Relaxed surfaces of TaW3B4 (Imm2)

Miller indices refer to the conventional cell with roughly a = 3.1 Å, b = 3.2 Å, c = 17.0 Å. A slab's termination, or an adsorbate's site, needn't be the most stable one. Unless it was free, the lattice is the bulk crystal's, which may come from another functional.

A (001) slab (8 B, 2 Ta and 6 W atoms), relaxed in r2SCAN with the first 7 atoms held:
16
Lattice="3.134 0 0 0 3.1514 0 0 0 30.9242" pbc="T T F"
B 0 1.576 11.741
W 1.567 0 12.462
W 0 1.576 14.234
B 1.567 0 14.936
B 1.567 1.576 15.988
W 0 0 16.673
Ta 1.567 1.576 18.503
B 0 0 7.651
W 1.567 1.576 8.148
Ta 0 0 9.98
B 1.567 1.576 10.679
B 0 0 19.258
B 1.567 0 20.304
W 0 1.576 20.976
W 1.567 0 22.807
B 0 1.576 23.247

A (112) slab (20 B, 5 Ta and 15 W atoms), relaxed in r2SCAN with the first 16 atoms held:
40
Lattice="4.4445 0 0 -0.0122 8.8224 0 0 0 24.3262" pbc="T T F"
Ta 2.234 2.371 10.234
W 1.117 6.781 10.234
B 0.012 3.102 10.425
B 3.339 7.461 10.411
B 3.352 3.809 11.757
B 0.012 8.199 11.751
W 2.247 0.039 11.924
W 1.129 4.507 11.938
Ta 0.024 1.811 12.385
W 3.352 6.222 12.385
B 2.247 2.542 12.575
B 1.129 6.901 12.561
B 1.142 3.249 13.907
B 2.247 7.639 13.902
W 3.364 3.947 14.089
W 0.024 8.302 14.074
B 0.034 0.548 7.5
B 3.308 5.021 7.503
B 2.271 3.576 7.708
W 2.246 1.14 7.802
W 1.108 5.594 7.841
B 1.075 7.974 7.774
Ta 0.028 2.922 8.059
W 3.324 7.34 8.137
B 2.237 8.758 9.636
B 1.082 4.388 9.657
W 0.032 0.611 9.842
W 3.309 5.056 9.852
Ta 2.278 1.245 14.515
W 1.11 5.662 14.465
B 0.051 1.945 14.705
B 3.345 6.355 14.684
W 1.121 3.366 16.185
W 2.255 7.738 16.18
B 3.326 2.715 16.476
W 3.362 5.1 16.475
B 0.057 7.1 16.539
Ta 0.062 0.691 16.624
B 1.115 5.692 16.806
B 2.279 1.333 16.871

A (110) slab (20 B, 5 Ta and 15 W atoms), relaxed in r2SCAN with the first 16 atoms held:
40
Lattice="4.4445 0 0 -2.2222 8.5379 0 0 0 24.8999" pbc="T T F"
B -1.093 4.803 10.783
W 1.129 5.524 10.783
W -1.093 7.296 10.783
B 1.129 7.999 10.783
B 0.024 0.513 11.894
W 2.247 1.197 11.894
Ta 0.024 3.028 11.894
B 2.247 3.784 11.894
B 1.142 4.803 13.005
W -1.081 5.524 13.005
W 1.142 7.296 13.005
B -1.081 7.999 13.005
B 2.259 0.513 14.117
W 0.037 1.197 14.117
Ta 2.259 3.028 14.117
B 0.037 3.784 14.117
B 2.214 3.702 7.442
B 0.037 0.594 7.454
Ta -0.004 2.986 7.508
W 2.239 1.223 7.638
B -1.139 7.838 8.072
B 1.148 4.915 8.211
W -1.087 5.496 8.616
W 1.103 7.333 8.608
B 2.242 0.522 9.727
W 0.031 1.242 9.729
Ta 2.23 3.014 9.691
B 0.019 3.771 9.681
B -1.051 4.822 15.166
W 1.171 5.544 15.178
W -1.091 7.258 15.17
B 1.157 8.006 15.186
W 2.269 1.17 16.291
Ta 0.018 3.041 16.361
B 0.072 0.629 16.753
B 2.223 3.562 16.87
W -1.074 5.545 17.245
W 1.154 7.245 17.252
B 1.183 4.89 17.446
B -1.09 7.908 17.431

A (114) slab (24 B, 6 Ta and 18 W atoms), relaxed in r2SCAN with the first 18 atoms held:
48
Lattice="4.4445 0 0 2.1977 9.6254 0 0 0 26.2312" pbc="T T F"
B 3.339 6.582 10.897
B 3.352 2.721 11.392
Ta 4.469 0.634 11.558
W 1.129 3.361 11.725
B 2.247 1.304 11.907
B 4.457 7.002 12.368
W 3.352 4.933 12.543
W 2.234 7.609 12.684
B 5.574 5.556 12.868
B 1.142 1.695 13.363
Ta 4.457 9.233 13.529
W 3.364 2.335 13.696
B 4.481 0.278 13.878
B 2.247 5.976 14.339
W 1.142 3.907 14.515
W 4.469 6.583 14.655
B 3.364 4.53 14.839
B 3.376 0.669 15.335
B 3.289 4.901 7.558
Ta 4.43 2.768 7.706
B 2.244 3.502 7.879
W 5.497 5.415 7.995
B 5.515 7.717 8.367
B 4.453 9.086 8.461
W 3.317 7.019 8.654
W 0.027 0 8.863
Ta 2.244 1.647 9.446
B 1.129 3.751 9.47
W 3.333 4.379 9.834
B 4.465 2.311 9.928
B 2.234 8.054 10.437
W 5.557 5.96 10.55
W 4.464 8.638 10.791
Ta 2.261 8.197 15.481
W 1.169 1.28 15.69
B 4.473 8.816 15.846
B 4.475 4.958 16.302
W 3.348 2.887 16.404
B 1.177 3.502 16.744
W 2.25 5.575 16.719
Ta 4.498 7.161 17.477
W 3.379 0.265 17.575
B 3.344 9.19 17.657
B 2.266 7.817 17.808
W 1.127 1.889 18.252
B 2.322 3.798 18.448
W 4.487 4.389 18.415
B 3.34 2.359 18.703

A (110) slab (40 B, 10 Ta and 30 W atoms), relaxed in r2SCAN:
80
Lattice="4.4445 0 0 0 17.0758 0 0 0 26.011" pbc="T T F"
B 2.243 9.148 7.504
B 0.011 12.205 7.484
Ta 2.223 11.519 7.569
W 0.009 9.764 7.698
B 3.275 7.843 8.066
B 3.414 13.457 8.16
B 1.076 4.946 8.543
W 1.08 7.356 8.622
W 1.174 14.003 8.627
B 1.179 16.408 8.565
W 3.319 5.589 8.737
W 3.379 15.753 8.739
B 0.052 3.587 9.063
B 2.226 0.64 9.159
Ta 2.254 3.06 9.543
W 0.025 1.16 9.621
B 0.025 9.088 9.8
W 2.251 9.787 9.804
Ta 0.003 11.547 9.763
B 2.23 12.266 9.758
B 3.298 4.853 10.787
W 1.077 5.547 10.821
W 3.326 7.297 10.8
B 1.106 7.997 10.794
B 1.163 13.343 10.798
W 3.37 14.051 10.777
W 1.189 15.798 10.83
B 3.387 16.531 10.78
B 0.04 0.528 11.783
W 2.248 1.212 11.799
Ta 0.029 3.038 11.759
B 2.24 3.77 11.778
B 2.239 9.071 12
W 0.028 9.764 11.993
Ta 2.237 11.554 11.992
B 0.029 12.306 11.99
B 1.113 4.812 12.979
W 3.325 5.536 12.977
W 1.115 7.287 13.037
B 3.341 8.003 13.028
B 3.392 13.35 13.032
W 1.181 14.073 13.034
W 3.391 15.825 12.974
B 1.165 16.541 12.983
B 2.267 0.533 14.011
W 0.033 1.226 14.018
Ta 2.269 3.016 14.019
B 0.033 3.768 14.021
B 0.021 9.066 14.228
W 2.257 9.75 14.212
B 2.265 12.308 14.233
Ta 0.032 11.575 14.252
B 3.343 4.805 15.213
W 1.136 5.513 15.234
W 3.317 7.26 15.181
B 1.119 7.993 15.231
B 1.208 13.39 15.224
W 3.429 14.085 15.19
W 1.18 15.834 15.211
B 3.4 16.535 15.217
B 0.036 0.551 16.211
W 2.255 1.249 16.207
Ta 0.058 3.009 16.248
B 2.275 3.728 16.253
W 0.036 9.698 16.39
Ta 2.252 11.598 16.468
B 2.28 9.178 16.852
B 0.009 12.125 16.948
W 1.127 7.215 17.272
W 1.186 14.127 17.274
W 3.332 5.465 17.384
B 3.327 7.87 17.446
W 3.425 15.894 17.389
B 3.43 13.484 17.468
B 1.092 4.919 17.851
B 1.231 16.38 17.945
W 0.053 1.227 18.313
Ta 2.283 2.981 18.442
B 2.263 0.61 18.507
B 0.05 3.667 18.527

A (001) slab (4 B, 1 Ta and 3 W atoms), relaxed in RPBE with the first 4 atoms held:
8
Lattice="3.1606 0 0 0 3.1782 0 0 0 22.4566" pbc="T T F"
B 0 0 6.391
W 1.58 1.589 6.894
Ta 0 0 8.742
B 1.58 1.589 9.506
B 0 1.589 10.571
W 1.58 0 11.241
W 0 1.589 13.086
B 1.58 0 13.529

A (001) slab with N added as an adsorbate (16 B, 1 N, 4 Ta and 12 W atoms), relaxed in RPBE with the first 16 atoms held:
33
Lattice="0 6.3563 0 -6.3211 -3.1782 0 0 0 22.4566" pbc="T T F"
B -3.161 0 6.391
B 0 0 6.391
B -3.161 3.178 6.391
B 0 3.178 6.391
W -4.741 -1.589 6.894
W -4.741 1.589 6.894
W -1.58 1.589 6.894
W -1.58 4.767 6.894
Ta -3.161 0 8.742
Ta 0 0 8.742
Ta -3.161 3.178 8.742
Ta 0 3.178 8.742
B -4.741 -1.589 9.506
B -4.741 1.589 9.506
B -1.58 1.589 9.506
B -1.58 4.767 9.506
B -3.161 -1.589 10.571
B -3.161 1.589 10.571
B 0 1.598 10.561
B 0 4.758 10.561
W -4.718 0 11.231
W -1.603 3.178 11.231
W -1.572 0 11.268
W -4.749 3.178 11.268
W 0 1.705 13.035
W 0 4.651 13.035
W -3.161 -1.589 13.094
W -3.161 1.589 13.094
B -4.718 0 13.539
B -1.604 3.178 13.539
B -1.449 0 13.706
B -4.871 3.178 13.705
N 0 0 14.32

A (001) slab with N added as an adsorbate (16 B, 1 N, 4 Ta and 12 W atoms), relaxed in RPBE with the first 16 atoms held:
33
Lattice="0 6.3563 0 -6.3211 -3.1782 0 0 0 22.4566" pbc="T T F"
B -4.741 0 6.411
B -1.58 0 6.411
B -4.741 3.178 6.411
B -1.58 3.178 6.411
W -3.161 -1.589 6.862
W -3.161 1.589 6.862
W 0 1.589 6.862
W 0 4.767 6.862
W -4.741 0 8.698
W -1.58 0 8.698
W -4.741 3.178 8.698
W -1.58 3.178 8.698
B -3.161 -1.589 9.425
B -3.161 1.589 9.425
B 0 1.589 9.425
B 0 4.767 9.425
B -4.741 -1.589 10.468
B -4.741 1.589 10.468
B -1.58 1.595 10.487
B -1.58 4.761 10.487
Ta -6.296 0 11.184
Ta -3.167 0 11.234
Ta -6.315 3.178 11.235
Ta -3.186 3.178 11.184
W -1.581 1.677 13.005
W -1.581 4.679 13.005
W -4.741 -1.589 13.1
W -4.741 1.589 13.1
B -6.3 0 13.55
B -3.182 3.178 13.551
B -3.008 0 13.723
B -0.153 0 13.723
N -1.581 0 14.36

A (112) slab (16 B, 4 Ta and 12 W atoms), relaxed in RPBE with the first 16 atoms held:
32
Lattice="4.4822 0 0 -0.0125 8.9034 0 0 0 22.2389" pbc="T T F"
B 1.127 4.409 9.625
B 2.241 8.838 9.619
W 0.012 0.603 9.793
W 3.368 5.113 9.808
Ta 2.254 2.395 10.259
W 1.127 6.845 10.258
B 3.368 7.53 10.437
B 0.012 3.135 10.451
B 3.38 3.845 11.794
B 0.012 8.274 11.788
W 2.266 0.039 11.962
W 1.139 4.549 11.977
Ta 0.025 1.831 12.428
W 3.38 6.281 12.427
B 2.266 2.571 12.62
B 1.139 6.966 12.605
B 0.028 0.556 7.461
B 3.342 5.075 7.467
B 2.29 3.619 7.725
B 1.079 8.047 7.726
W 2.263 1.142 7.776
W 1.126 5.652 7.815
Ta 0.027 2.941 8.049
W 3.346 7.404 8.112
W 3.364 3.976 14.104
W 0.03 8.393 14.105
B 1.104 3.317 14.4
W 1.15 5.729 14.417
Ta 2.291 1.275 14.541
B 2.299 7.746 14.487
B 0.045 1.922 14.801
B 3.365 6.323 14.758

A (112) slab (16 B, 4 Ta and 12 W atoms), relaxed in RPBE with the first 16 atoms held:
32
Lattice="4.4822 0 0 -0.0125 8.9034 0 0 0 22.2389" pbc="T T F"
B 0.028 0.556 6.211
B 3.342 5.075 6.217
W 2.263 1.142 6.526
B 2.29 3.619 6.475
B 1.079 8.047 6.476
W 1.126 5.652 6.565
Ta 0.027 2.941 6.799
W 3.346 7.404 6.862
B 1.127 4.409 8.375
B 2.241 8.838 8.369
W 0.012 0.603 8.543
W 3.368 5.113 8.558
Ta 2.254 2.395 9.009
W 1.127 6.845 9.008
B 0.012 3.135 9.201
B 3.368 7.53 9.187
B 3.364 3.854 10.579
B 0.019 8.305 10.58
W 2.286 0.084 10.724
W 1.123 4.56 10.745
Ta 0.046 1.834 11.14
W 3.341 6.29 11.099
B 2.284 2.534 11.342
B 1.112 6.98 11.313
W 3.357 3.979 12.851
W 0.025 8.396 12.858
W 1.136 5.752 13.141
B 1.093 3.337 13.171
Ta 2.289 1.291 13.284
B 2.294 7.765 13.251
B 0.041 1.94 13.534
B 3.356 6.336 13.467

A (112) slab (16 B, 4 Ta and 12 W atoms), relaxed in RPBE with the first 16 atoms held:
32
Lattice="4.4822 0 0 -0.0125 8.9034 0 0 0 22.2389" pbc="T T F"
B 0.045 1.922 6.188
B 3.365 6.323 6.231
Ta 2.291 1.275 6.448
B 2.299 7.746 6.502
B 1.104 3.317 6.589
W 1.15 5.729 6.572
W 3.364 3.976 6.885
W 0.03 8.393 6.884
B 2.266 2.571 8.369
B 1.139 6.966 8.383
Ta 0.025 1.831 8.561
W 3.38 6.281 8.562
W 2.266 0.039 9.027
W 1.139 4.549 9.012
B 3.38 3.845 9.195
B 0.012 8.274 9.201
B 0.029 3.095 10.595
B 3.362 7.521 10.597
W 1.114 6.814 10.742
Ta 2.281 2.382 10.778
W 0.051 0.617 11.118
W 3.342 5.091 11.114
B 1.097 4.413 11.314
B 2.275 8.847 11.315
W 3.357 7.397 12.868
Ta 0.042 2.932 12.954
W 2.281 1.112 13.196
W 1.132 5.625 13.153
B 2.306 3.591 13.299
B 1.09 8.017 13.267
B 0.047 0.534 13.492
B 3.349 5.056 13.494

A (112) slab with N added as an adsorbate (32 B, 1 N, 8 Ta and 24 W atoms), relaxed in RPBE with the first 32 atoms held:
65
Lattice="-8.9643 0 0 -4.4697 -8.9034 0 0 0 22.2389" pbc="T T F"
B -8.907 -6.982 6.188
B -4.425 -6.982 6.188
B -10.069 -2.58 6.231
B -5.587 -2.58 6.231
Ta -11.143 -7.628 6.448
Ta -6.661 -7.628 6.448
B -6.653 -1.157 6.502
B -2.171 -1.157 6.502
B -7.848 -5.586 6.589
B -3.366 -5.586 6.589
W -7.802 -3.174 6.572
W -3.32 -3.174 6.572
W -10.07 -4.928 6.885
W -5.588 -4.928 6.885
W -8.922 -0.51 6.884
W -4.439 -0.51 6.884
B -11.168 -6.333 8.369
B -6.686 -6.333 8.369
B -7.813 -1.937 8.383
B -3.33 -1.937 8.383
Ta -8.927 -7.073 8.561
Ta -4.445 -7.073 8.561
W -10.054 -2.622 8.562
W -5.572 -2.622 8.562
W -11.168 -8.864 9.027
W -6.686 -8.864 9.027
W -7.813 -4.355 9.012
W -3.33 -4.355 9.012
B -10.054 -5.058 9.195
B -5.572 -5.058 9.195
B -8.939 -0.629 9.201
B -4.457 -0.629 9.201
B -8.908 -5.813 10.626
B -4.452 -5.816 10.64
B -5.585 -1.367 10.581
B -1.101 -1.394 10.58
W -7.83 -2.081 10.723
W -3.355 -2.094 10.741
Ta -11.146 -6.509 10.792
Ta -6.671 -6.548 10.758
W -8.883 -8.276 11.124
W -4.423 -8.284 11.121
W -10.081 -3.824 11.117
W -5.612 -3.792 11.117
B -7.835 -4.485 11.333
B -3.379 -4.505 11.342
B -2.187 -0.083 11.273
B -6.684 -0.03 11.299
W -1.108 -1.519 12.844
W -5.592 -1.448 12.838
Ta -8.789 -5.939 13.022
Ta -4.572 -5.925 13.033
W -6.66 -7.896 13.231
W -11.157 -7.749 13.184
B -11.12 -5.313 13.172
W -3.33 -3.268 13.15
W -7.846 -3.197 13.162
B -3.39 -0.928 13.232
B -7.849 -0.85 13.2
B -8.931 -8.406 13.464
B -4.398 -8.393 13.463
B -10.089 -3.844 13.478
B -5.572 -3.619 13.549
B -6.683 -4.845 14.03
N -6.619 -6.205 14.234

A (112) slab with N added as an adsorbate (32 B, 1 N, 8 Ta and 24 W atoms), relaxed in RPBE with the first 32 atoms held:
65
Lattice="-8.9643 0 0 -4.4697 -8.9034 0 0 0 22.2389" pbc="T T F"
B -8.924 -8.347 6.211
B -4.442 -8.347 6.211
B -10.092 -3.828 6.217
B -5.61 -3.828 6.217
W -11.171 -7.762 6.526
W -6.689 -7.762 6.526
B -11.144 -5.284 6.475
B -6.662 -5.284 6.475
B -7.873 -0.857 6.476
B -3.391 -0.857 6.476
W -7.826 -3.251 6.565
W -3.344 -3.251 6.565
Ta -8.925 -5.962 6.799
Ta -4.443 -5.962 6.799
W -5.606 -1.5 6.862
W -1.123 -1.5 6.862
B -7.825 -4.494 8.375
B -3.343 -4.494 8.375
B -6.711 -0.065 8.369
B -2.229 -0.065 8.369
W -8.939 -8.3 8.543
W -4.457 -8.3 8.543
W -10.066 -3.79 8.558
W -5.584 -3.79 8.558
Ta -11.181 -6.509 9.009
Ta -6.698 -6.509 9.009
W -7.825 -2.058 9.008
W -3.343 -2.058 9.008
B -8.939 -5.769 9.201
B -4.457 -5.769 9.201
B -5.584 -1.373 9.187
B -1.102 -1.373 9.187
B -10.075 -5.046 10.572
B -5.586 -5.049 10.576
B -8.93 -0.586 10.574
B -4.448 -0.617 10.565
W -11.135 -8.814 10.743
W -6.679 -8.82 10.734
W -3.343 -4.351 10.738
W -7.829 -4.344 10.742
Ta -8.912 -7.059 11.124
W -10.075 -2.597 11.095
W -5.616 -2.623 11.093
Ta -4.434 -7.072 11.159
B -3.34 -1.963 11.283
B -7.823 -1.896 11.324
B -11.158 -6.362 11.365
B -6.681 -6.359 11.364
W -10.077 -4.876 12.831
W -5.559 -4.932 12.845
W -4.425 -0.616 12.845
W -8.94 -0.468 12.854
B -7.795 -5.474 13.032
B -3.354 -5.624 13.11
W -3.331 -3.161 13.132
W -7.825 -3.135 13.131
B -6.668 -1.174 13.068
B -2.135 -1.17 13.177
Ta -11.039 -7.605 13.35
Ta -6.756 -7.601 13.334
B -5.601 -2.602 13.448
B -4.417 -7.036 13.542
B -10.053 -2.555 13.47
B -8.934 -6.583 13.706
N -8.895 -7.943 14.208

A (112) slab (32 B, 8 Ta and 24 W atoms), relaxed in RPBE with the first 32 atoms held:
64
Lattice="-8.9643 0 0 -4.4697 -8.9034 0 0 0 22.2389" pbc="T T F"
B -8.924 -8.347 6.211
B -4.442 -8.347 6.211
B -10.092 -3.828 6.217
B -5.61 -3.828 6.217
W -11.171 -7.762 6.526
W -6.689 -7.762 6.526
B -11.144 -5.284 6.475
B -6.662 -5.284 6.475
B -7.873 -0.857 6.476
B -3.391 -0.857 6.476
W -7.826 -3.251 6.565
W -3.344 -3.251 6.565
Ta -8.925 -5.962 6.799
Ta -4.443 -5.962 6.799
W -5.606 -1.5 6.862
W -1.123 -1.5 6.862
B -7.825 -4.494 8.375
B -3.343 -4.494 8.375
B -6.711 -0.065 8.369
B -2.229 -0.065 8.369
W -8.939 -8.3 8.543
W -4.457 -8.3 8.543
W -10.066 -3.79 8.558
W -5.584 -3.79 8.558
Ta -11.181 -6.509 9.009
Ta -6.698 -6.509 9.009
W -7.825 -2.058 9.008
W -3.343 -2.058 9.008
B -8.939 -5.769 9.201
B -4.457 -5.769 9.201
B -5.584 -1.373 9.187
B -1.102 -1.373 9.187
B -10.069 -5.047 10.58
B -5.587 -5.047 10.579
B -8.929 -0.596 10.582
B -4.447 -0.598 10.581
W -11.145 -8.82 10.725
W -6.664 -8.821 10.724
W -7.828 -4.344 10.748
W -3.346 -4.344 10.746
Ta -8.905 -7.067 11.141
Ta -4.423 -7.067 11.139
W -10.091 -2.611 11.1
W -5.609 -2.611 11.1
B -11.15 -6.366 11.344
B -6.667 -6.367 11.344
B -7.839 -1.922 11.314
B -3.356 -1.925 11.312
W -10.073 -4.922 12.852
W -5.595 -4.923 12.851
W -8.924 -0.506 12.86
W -4.441 -0.506 12.858
W -7.813 -3.151 13.142
W -3.33 -3.149 13.142
B -7.857 -5.566 13.171
B -3.373 -5.567 13.155
B -6.654 -1.137 13.246
Ta -11.141 -7.612 13.285
Ta -6.659 -7.611 13.284
B -2.172 -1.137 13.25
B -8.908 -6.964 13.536
B -4.426 -6.966 13.532
B -10.077 -2.567 13.468
B -5.593 -2.567 13.467

A (110) slab (16 B, 4 Ta and 12 W atoms), relaxed in RPBE with the first 16 atoms held:
32
Lattice="4.4822 0 0 -2.2411 8.6167 0 0 0 22.7437" pbc="T T F"
B 1.127 4.847 9.691
W -1.114 5.574 9.691
W 1.127 7.364 9.691
B -1.114 8.072 9.691
B 2.254 0.516 10.812
W 0.012 1.206 10.812
Ta 2.254 3.057 10.812
B 0.012 3.822 10.812
B -1.102 4.847 11.932
W 1.139 5.574 11.932
W -1.102 7.364 11.932
B 1.139 8.072 11.932
B 0.025 0.516 13.053
W 2.266 1.206 13.053
Ta 0.025 3.057 13.053
B 2.266 3.822 13.053
B -1.131 4.949 7.424
B 1.145 7.995 7.432
W 1.136 5.603 7.617
W -1.114 7.336 7.613
B 2.293 3.622 8.036
B -0.028 0.655 8.1
Ta 0.032 3.072 8.533
W 2.24 1.191 8.6
W -1.11 5.542 14.134
W 1.169 7.392 14.149
B 1.117 4.971 14.568
B -1.052 7.91 14.691
W 0.024 1.231 15.137
Ta 2.287 3.028 15.242
B 2.25 0.595 15.321
B 0.047 3.738 15.326

A (110) slab (16 B, 4 Ta and 12 W atoms), relaxed in RPBE with the first 16 atoms held:
32
Lattice="4.4822 0 0 -2.2411 8.6167 0 0 0 22.7437" pbc="T T F"
B -1.131 4.949 6.174
B 1.145 7.995 6.182
W 1.136 5.603 6.367
W -1.114 7.336 6.363
B 2.293 3.622 6.786
B -0.028 0.655 6.85
W 2.24 1.191 7.35
Ta 0.032 3.072 7.283
B 1.127 4.847 8.441
W -1.114 5.574 8.441
W 1.127 7.364 8.441
B -1.114 8.072 8.441
B 2.254 0.516 9.562
W 0.012 1.206 9.562
Ta 2.254 3.057 9.562
B 0.012 3.822 9.562
B -1.117 4.866 10.728
W 1.133 5.58 10.692
W -1.095 7.346 10.683
B 1.139 8.062 10.734
B 0.01 0.546 11.731
W 2.244 1.265 11.734
Ta 0.028 3.037 11.774
B 2.263 3.785 11.785
W -1.12 5.54 12.896
W 1.17 7.405 12.907
B 1.107 4.982 13.337
B -1.054 7.886 13.47
W 0.02 1.22 13.844
B 2.243 0.602 14.025
Ta 2.284 3.027 13.974
B 0.041 3.73 14.056

A (110) slab (16 B, 4 Ta and 12 W atoms), relaxed in RPBE with the first 16 atoms held:
32
Lattice="4.4822 0 0 -2.2411 8.6167 0 0 0 22.7437" pbc="T T F"
B 2.25 0.595 6.173
B 0.047 3.738 6.167
Ta 2.287 3.028 6.252
W 0.024 1.231 6.356
B -1.052 7.91 6.803
B 1.117 4.971 6.926
W 1.169 7.392 7.345
W -1.11 5.542 7.36
B 0.025 0.516 8.441
W 2.266 1.206 8.441
Ta 0.025 3.057 8.441
B 2.266 3.822 8.441
B -1.102 4.847 9.562
W 1.139 5.574 9.562
W -1.102 7.364 9.562
B 1.139 8.072 9.562
B 2.257 0.538 10.726
W 0.009 1.232 10.682
Ta 2.271 3.043 10.716
B 0.023 3.776 10.738
B 1.112 4.877 11.733
W -1.126 5.593 11.741
W 1.158 7.324 11.74
B -1.102 8.064 11.74
W 2.247 1.181 12.91
Ta 0.045 3.071 12.982
B -0.021 0.66 13.414
B 2.303 3.586 13.507
W 1.141 5.589 13.832
W -1.102 7.329 13.832
B -1.129 4.948 14.033
B 1.156 7.974 14.018

A (110) slab with N added as an adsorbate (32 B, 1 N, 8 Ta and 24 W atoms), relaxed in RPBE with the first 32 atoms held:
65
Lattice="2.2411 8.6167 0 -8.9643 0 0 0 0 22.7437" pbc="T T F"
B -5.613 4.949 6.174
B -1.131 4.949 6.174
B -3.338 7.995 6.182
B 1.145 7.995 6.182
W -3.346 5.603 6.367
W 1.136 5.603 6.367
W -5.596 7.336 6.363
W -1.114 7.336 6.363
B -6.671 3.622 6.786
B -2.189 3.622 6.786
B -4.51 0.655 6.85
B -0.028 0.655 6.85
W -6.724 1.191 7.35
W -2.242 1.191 7.35
Ta -4.45 3.072 7.283
Ta 0.032 3.072 7.283
B -3.355 4.847 8.441
B 1.127 4.847 8.441
W -5.596 5.574 8.441
W -1.114 5.574 8.441
W -3.355 7.364 8.441
W 1.127 7.364 8.441
B -5.596 8.072 8.441
B -1.114 8.072 8.441
B -6.711 0.516 9.562
B -2.229 0.516 9.562
W -4.47 1.206 9.562
W 0.012 1.206 9.562
Ta -6.711 3.057 9.562
Ta -2.229 3.057 9.562
B -4.47 3.822 9.562
B 0.012 3.822 9.562
B -5.593 4.862 10.723
B -1.119 4.862 10.723
W -3.345 5.577 10.686
W 1.139 5.575 10.688
W -5.572 7.341 10.682
W -1.1 7.347 10.66
B -3.341 8.063 10.73
B 1.136 8.058 10.725
B -4.466 0.546 11.732
B 0.009 0.533 11.724
W -6.722 1.258 11.733
W -2.237 1.274 11.74
Ta -4.456 3.035 11.79
Ta 0.023 3.026 11.769
B -6.711 3.789 11.815
B -2.219 3.787 11.805
W -5.555 5.528 12.889
W -1.113 5.578 12.868
W -3.299 7.395 12.901
W 1.151 7.399 12.883
B 1.174 4.994 13.16
B -3.352 4.932 13.327
B -5.537 7.855 13.399
B -1.053 7.882 13.488
W -4.457 1.232 13.847
W 0.048 1.181 13.865
B -6.696 0.552 13.972
B -2.235 0.581 13.986
Ta -6.769 3.027 14.025
Ta -2.101 3.044 14.031
B -4.431 3.667 14.067
B 0.029 4.089 14.135
N 0.054 2.925 15.008

A (110) slab with N added as an adsorbate (32 B, 1 N, 8 Ta and 24 W atoms), relaxed in RPBE with the first 32 atoms held:
65
Lattice="2.2411 8.6167 0 -8.9643 0 0 0 0 22.7437" pbc="T T F"
B -5.613 4.949 6.174
B -1.131 4.949 6.174
B -3.338 7.995 6.182
B 1.145 7.995 6.182
W -3.346 5.603 6.367
W 1.136 5.603 6.367
W -5.596 7.336 6.363
W -1.114 7.336 6.363
B -6.671 3.622 6.786
B -2.189 3.622 6.786
B -4.51 0.655 6.85
B -0.028 0.655 6.85
W -6.724 1.191 7.35
W -2.242 1.191 7.35
Ta -4.45 3.072 7.283
Ta 0.032 3.072 7.283
B -3.355 4.847 8.441
B 1.127 4.847 8.441
W -5.596 5.574 8.441
W -1.114 5.574 8.441
W -3.355 7.364 8.441
W 1.127 7.364 8.441
B -5.596 8.072 8.441
B -1.114 8.072 8.441
B -6.711 0.516 9.562
B -2.229 0.516 9.562
W -4.47 1.206 9.562
W 0.012 1.206 9.562
Ta -6.711 3.057 9.562
Ta -2.229 3.057 9.562
B -4.47 3.822 9.562
B 0.012 3.822 9.562
B -5.595 4.869 10.722
B -1.112 4.854 10.722
W -3.341 5.579 10.686
W 1.135 5.577 10.694
W -1.098 7.343 10.663
W -5.575 7.356 10.688
B -3.342 8.066 10.73
B 1.134 8.058 10.73
B -4.474 0.548 11.728
W -2.239 1.258 11.737
B 0.002 0.536 11.755
W -6.732 1.27 11.766
Ta -4.458 3.038 11.772
Ta 0.03 3.021 11.772
B -6.705 3.803 11.803
B -2.222 3.773 11.781
W -5.567 5.538 12.883
W -1.12 5.541 12.886
W -3.292 7.401 12.901
W 1.139 7.399 12.893
B 1.155 4.929 13.203
B -5.56 7.908 13.187
B -3.364 4.987 13.367
B -1.047 7.844 13.532
W -4.405 1.209 13.826
W 0.033 1.199 13.923
B -2.22 0.569 14.026
Ta -2.181 3.023 13.969
B -4.455 3.737 14.049
B 0.013 3.81 13.993
B -6.694 0.44 14.112
Ta -6.685 3.005 14.052
N -7.29 1.334 15.138

A (110) slab (32 B, 8 Ta and 24 W atoms), relaxed in RPBE with the first 32 atoms held:
64
Lattice="2.2411 8.6167 0 -8.9643 0 0 0 0 22.7437" pbc="T T F"
B -5.613 4.949 6.174
B -1.131 4.949 6.174
B -3.338 7.995 6.182
B 1.145 7.995 6.182
W -3.346 5.603 6.367
W 1.136 5.603 6.367
W -5.596 7.336 6.363
W -1.114 7.336 6.363
B -6.671 3.622 6.786
B -2.189 3.622 6.786
B -4.51 0.655 6.85
B -0.028 0.655 6.85
W -6.724 1.191 7.35
W -2.242 1.191 7.35
Ta -4.45 3.072 7.283
Ta 0.032 3.072 7.283
B -3.355 4.847 8.441
B 1.127 4.847 8.441
W -5.596 5.574 8.441
W -1.114 5.574 8.441
W -3.355 7.364 8.441
W 1.127 7.364 8.441
B -5.596 8.072 8.441
B -1.114 8.072 8.441
B -6.711 0.516 9.562
B -2.229 0.516 9.562
W -4.47 1.206 9.562
W 0.012 1.206 9.562
Ta -6.711 3.057 9.562
Ta -2.229 3.057 9.562
B -4.47 3.822 9.562
B 0.012 3.822 9.562
B -5.596 4.866 10.729
B -1.114 4.866 10.729
W -3.347 5.579 10.692
W 1.135 5.579 10.692
W -5.579 7.344 10.681
W -1.096 7.345 10.681
B -3.346 8.061 10.733
B 1.137 8.062 10.733
B -4.47 0.543 11.732
B 0.012 0.543 11.732
W -6.721 1.265 11.735
W -2.239 1.266 11.735
Ta -4.456 3.034 11.775
Ta 0.027 3.035 11.775
B -6.703 3.786 11.787
B -2.221 3.787 11.787
W -5.6 5.542 12.896
W -1.117 5.541 12.896
W -3.316 7.402 12.904
W 1.169 7.402 12.904
B -3.37 4.975 13.33
B 1.111 4.979 13.336
B -5.539 7.888 13.465
B -1.056 7.891 13.458
W -4.461 1.222 13.845
W 0.021 1.222 13.845
B -6.719 0.598 14.024
B -2.238 0.6 14.024
Ta -6.679 3.023 13.977
Ta -2.197 3.023 13.978
B -4.442 3.73 14.053
B 0.039 3.732 14.054
